Relaxed surfaces of Pt4Ge2AlSi (P21)

Miller indices refer to the conventional cell with roughly a = 7.4 Å, b = 5.6 Å, c = 7.2 Å, beta = 120.9°. A slab's termination, or an adsorbate's site, needn't be the most stable one. Unless it was free, the lattice is the bulk crystal's, which may come from another functional.

A (100) slab (4 Al, 8 Ge, 16 Pt and 4 Si atoms), relaxed in RPBE:
32
Lattice="5.7365 0 0 0 7.2304 0 0 0 25.8923" pbc="T T F"
Ge 3.926 4.383 7.112
Ge 4.731 0.667 7.179
Pt 2.835 2.183 8.079
Pt 5.705 2.864 8.276
Pt 0.04 5.784 8.309
Pt 2.941 6.408 8.525
Si 1.833 4.257 8.977
Al 1.048 0.744 9.192
Al 3.984 2.501 10.211
Si 4.651 6.209 10.361
Pt 2.883 0.412 11.236
Pt 5.662 4.111 11.221
Pt 2.812 4.63 11.203
Pt 5.711 1.045 11.497
Ge 1.804 2.583 12.33
Ge 1.072 6.135 12.364
Ge 3.941 0.74 13.528
Ge 4.673 4.291 13.563
Pt 2.842 5.829 14.395
Pt 5.68 2.244 14.689
Pt 2.793 2.763 14.672
Pt 0.014 6.463 14.657
Si 1.783 0.665 15.531
Al 1.116 4.374 15.681
Al 3.916 6.13 16.7
Si 4.702 2.617 16.916
Pt 0.073 0.466 17.367
Pt 2.908 1.09 17.584
Pt 2.837 4.011 17.616
Pt 5.703 4.691 17.813
Ge 1.862 6.207 18.713
Ge 1.058 2.491 18.78

A (100) slab with H added as an adsorbate (8 Al, 16 Ge, 1 H, 32 Pt and 8 Si atoms), relaxed in RPBE with the first 32 atoms held:
65
Lattice="5.7365 7.2304 0 -5.7365 7.2304 0 0 0 25.8923" pbc="T T F"
Ge -1.81 4.383 5.862
Ge -1.006 7.898 5.929
Ge 4.731 7.898 5.929
Ge -1.81 11.614 5.862
Pt -2.902 9.414 6.829
Pt 2.835 9.414 6.829
Pt -0.032 2.864 7.026
Pt -0.032 10.094 7.026
Pt 0.04 5.784 7.059
Pt 0.04 13.015 7.059
Pt -2.795 6.408 7.275
Pt 2.941 6.408 7.275
Si 1.833 4.257 7.727
Si 1.833 11.487 7.727
Al -4.689 7.975 7.942
Al 1.048 7.975 7.942
Al -1.753 2.501 8.961
Al -1.753 9.731 8.961
Si -1.085 6.209 9.111
Si 4.651 6.209 9.111
Pt -0.075 4.111 9.971
Pt -2.925 4.63 9.953
Pt 2.812 4.63 9.953
Pt -2.854 7.642 9.986
Pt 2.883 7.642 9.986
Pt -0.075 11.341 9.971
Pt -0.026 1.045 10.247
Pt -0.026 8.276 10.247
Ge 1.804 2.583 11.08
Ge -4.664 6.135 11.114
Ge 1.072 6.135 11.114
Ge 1.804 9.813 11.08
Ge -1.076 4.302 12.302
Ge -1.809 7.976 12.28
Ge 3.928 7.971 12.273
Ge -1.069 11.529 12.317
Pt -2.896 5.835 13.163
Pt 2.835 5.841 13.182
Pt -0.048 2.238 13.387
Pt 0.003 6.472 13.399
Pt -0.064 9.473 13.447
Pt -2.937 10.005 13.425
Pt 2.793 10.007 13.42
Pt 0.015 13.701 13.4
Si -3.955 7.905 14.292
Si 1.767 7.92 14.264
Al 1.09 4.356 14.398
Al 1.104 11.61 14.42
Al 3.959 6.113 15.458
Al -1.802 6.154 15.459
Si -0.998 2.596 15.63
Si -1.008 9.853 15.684
Pt 0.087 0.447 16.146
Pt 0.093 7.704 16.179
Pt -2.865 4.01 16.316
Pt -2.811 8.329 16.348
Pt 2.929 8.323 16.302
Pt 2.843 4.003 16.352
Pt -0.031 4.671 16.551
Pt 0.004 11.917 16.58
Ge 1.863 6.186 17.322
Ge 1.064 2.486 17.53
Ge -3.842 6.209 17.474
Ge 1.11 9.738 17.527
H 2.122 6.332 18.851

A (100) slab with H added as an adsorbate (8 Al, 16 Ge, 1 H, 32 Pt and 8 Si atoms), relaxed in RPBE with the first 32 atoms held:
65
Lattice="5.7365 7.2304 0 -5.7365 7.2304 0 0 0 25.8923" pbc="T T F"
Ge -1.81 4.383 5.862
Ge -1.006 7.898 5.929
Ge 4.731 7.898 5.929
Ge -1.81 11.614 5.862
Pt -2.902 9.414 6.829
Pt 2.835 9.414 6.829
Pt -0.032 2.864 7.026
Pt -0.032 10.094 7.026
Pt 0.04 5.784 7.059
Pt 0.04 13.015 7.059
Pt -2.795 6.408 7.275
Pt 2.941 6.408 7.275
Si 1.833 4.257 7.727
Si 1.833 11.487 7.727
Al -4.689 7.975 7.942
Al 1.048 7.975 7.942
Al -1.753 2.501 8.961
Al -1.753 9.731 8.961
Si -1.085 6.209 9.111
Si 4.651 6.209 9.111
Pt -0.075 4.111 9.971
Pt -2.925 4.63 9.953
Pt 2.812 4.63 9.953
Pt -2.854 7.642 9.986
Pt 2.883 7.642 9.986
Pt -0.075 11.341 9.971
Pt -0.026 1.045 10.247
Pt -0.026 8.276 10.247
Ge 1.804 2.583 11.08
Ge -4.664 6.135 11.114
Ge 1.072 6.135 11.114
Ge 1.804 9.813 11.08
Ge -1.064 4.29 12.312
Ge -1.807 7.979 12.277
Ge 3.933 7.971 12.278
Ge -1.059 11.513 12.316
Pt -2.899 5.823 13.125
Pt 2.839 5.821 13.138
Pt -0.073 2.251 13.449
Pt 0.004 6.472 13.406
Pt -2.951 10.006 13.428
Pt 2.781 9.989 13.427
Pt 0.011 13.697 13.4
Pt -0.063 9.469 13.467
Si -3.966 7.907 14.277
Si 1.787 7.885 14.297
Al 1.095 4.385 14.443
Al 1.113 11.613 14.427
Al -1.839 6.135 15.419
Al 3.925 6.138 15.418
Si -1.028 2.649 15.682
Si -1.046 9.878 15.666
Pt 0.058 0.488 16.108
Pt 0.025 7.75 16.134
Pt -2.847 8.33 16.329
Pt -2.898 4.026 16.358
Pt 2.834 4.028 16.356
Pt 2.9 8.315 16.352
Pt -0.02 4.717 16.625
Pt -0.03 11.94 16.566
H -0.054 6.413 17.326
Ge 1.061 2.509 17.532
Ge -3.882 6.232 17.47
Ge 1.07 9.739 17.532
Ge 2.156 6.167 17.652

A (100) slab with CO added as an adsorbate (8 Al, 1 C, 16 Ge, 1 O, 32 Pt and 8 Si atoms), relaxed in RPBE with the first 32 atoms held:
66
Lattice="5.7365 7.2304 0 -5.7365 7.2304 0 0 0 25.8923" pbc="T T F"
Ge -1.81 4.383 5.862
Ge -1.006 7.898 5.929
Ge 4.731 7.898 5.929
Ge -1.81 11.614 5.862
Pt -2.902 9.414 6.829
Pt 2.835 9.414 6.829
Pt -0.032 2.864 7.026
Pt -0.032 10.094 7.026
Pt 0.04 5.784 7.059
Pt 0.04 13.015 7.059
Pt -2.795 6.408 7.275
Pt 2.941 6.408 7.275
Si 1.833 4.257 7.727
Si 1.833 11.487 7.727
Al -4.689 7.975 7.942
Al 1.048 7.975 7.942
Al -1.753 2.501 8.961
Al -1.753 9.731 8.961
Si -1.085 6.209 9.111
Si 4.651 6.209 9.111
Pt -0.075 4.111 9.971
Pt -2.925 4.63 9.953
Pt 2.812 4.63 9.953
Pt -2.854 7.642 9.986
Pt 2.883 7.642 9.986
Pt -0.075 11.341 9.971
Pt -0.026 1.045 10.247
Pt -0.026 8.276 10.247
Ge 1.804 2.583 11.08
Ge -4.664 6.135 11.114
Ge 1.072 6.135 11.114
Ge 1.804 9.813 11.08
Ge -1.091 4.294 12.3
Ge -1.813 7.966 12.283
Ge 3.919 7.974 12.286
Ge -1.059 11.523 12.311
Pt -2.92 5.821 13.157
Pt 2.848 5.823 13.157
Pt -0.056 2.24 13.394
Pt 0.011 6.469 13.393
Pt -0.065 9.475 13.427
Pt -2.943 10.004 13.411
Pt 2.77 10.015 13.437
Pt 0.01 13.69 13.41
Si -3.947 7.9 14.272
Si 1.784 7.899 14.265
Al 1.087 4.369 14.395
Al 1.058 11.612 14.529
Al -1.792 6.131 15.414
Al 4.001 6.104 15.448
Si -1.02 2.622 15.63
Si -0.98 9.884 15.676
Pt 0.12 0.497 16.108
Pt 0.096 7.708 16.101
Pt 2.832 3.996 16.267
Pt -2.783 8.325 16.307
Pt 2.963 8.3 16.291
Pt -2.894 4.012 16.364
Pt -0.036 4.689 16.547
Pt -0.023 11.94 16.868
Ge 1.859 6.197 17.402
Ge 1.084 2.487 17.492
Ge -3.632 6.219 17.551
Ge 1.174 9.632 17.565
C -0.626 12.307 18.699
O -0.972 12.488 19.785

A (100) slab with CO added as an adsorbate (8 Al, 1 C, 16 Ge, 1 O, 32 Pt and 8 Si atoms), relaxed in RPBE with the first 32 atoms held:
66
Lattice="5.7365 7.2304 0 -5.7365 7.2304 0 0 0 25.8923" pbc="T T F"
Ge -1.81 4.383 5.862
Ge -1.006 7.898 5.929
Ge 4.731 7.898 5.929
Ge -1.81 11.614 5.862
Pt -2.902 9.414 6.829
Pt 2.835 9.414 6.829
Pt -0.032 2.864 7.026
Pt -0.032 10.094 7.026
Pt 0.04 5.784 7.059
Pt 0.04 13.015 7.059
Pt -2.795 6.408 7.275
Pt 2.941 6.408 7.275
Si 1.833 4.257 7.727
Si 1.833 11.487 7.727
Al -4.689 7.975 7.942
Al 1.048 7.975 7.942
Al -1.753 2.501 8.961
Al -1.753 9.731 8.961
Si -1.085 6.209 9.111
Si 4.651 6.209 9.111
Pt -0.075 4.111 9.971
Pt -2.925 4.63 9.953
Pt 2.812 4.63 9.953
Pt -2.854 7.642 9.986
Pt 2.883 7.642 9.986
Pt -0.075 11.341 9.971
Pt -0.026 1.045 10.247
Pt -0.026 8.276 10.247
Ge 1.804 2.583 11.08
Ge -4.664 6.135 11.114
Ge 1.072 6.135 11.114
Ge 1.804 9.813 11.08
Ge -1.07 4.288 12.305
Ge -1.805 7.975 12.277
Ge 3.938 7.981 12.277
Ge -1.054 11.527 12.315
Pt -2.908 5.819 13.12
Pt 2.839 5.821 13.098
Pt -0.039 2.23 13.434
Pt 0.013 6.472 13.397
Pt -2.941 9.998 13.425
Pt 2.792 10.012 13.426
Pt -0.071 9.486 13.45
Pt 0.003 13.707 13.462
Si -3.944 7.892 14.294
Si 1.772 7.912 14.263
Al 1.115 4.38 14.411
Al 1.098 11.614 14.467
Al -1.788 6.128 15.36
Al 3.878 6.113 15.386
Si -1.028 2.603 15.641
Si -1.026 9.885 15.682
Pt 0.054 7.719 16.102
Pt -0.001 0.456 16.278
Pt -2.88 4.014 16.347
Pt 2.838 4.013 16.347
Pt 2.885 8.317 16.32
Pt -2.84 8.296 16.356
Pt -0.031 4.683 16.557
Pt -0.018 11.965 16.711
Ge 1.089 2.517 17.55
Ge 1.814 6.226 17.457
Ge 1.075 9.749 17.529
Ge -3.287 6.125 17.695
C -0.259 13.68 17.942
O 5.144 6.604 19.064
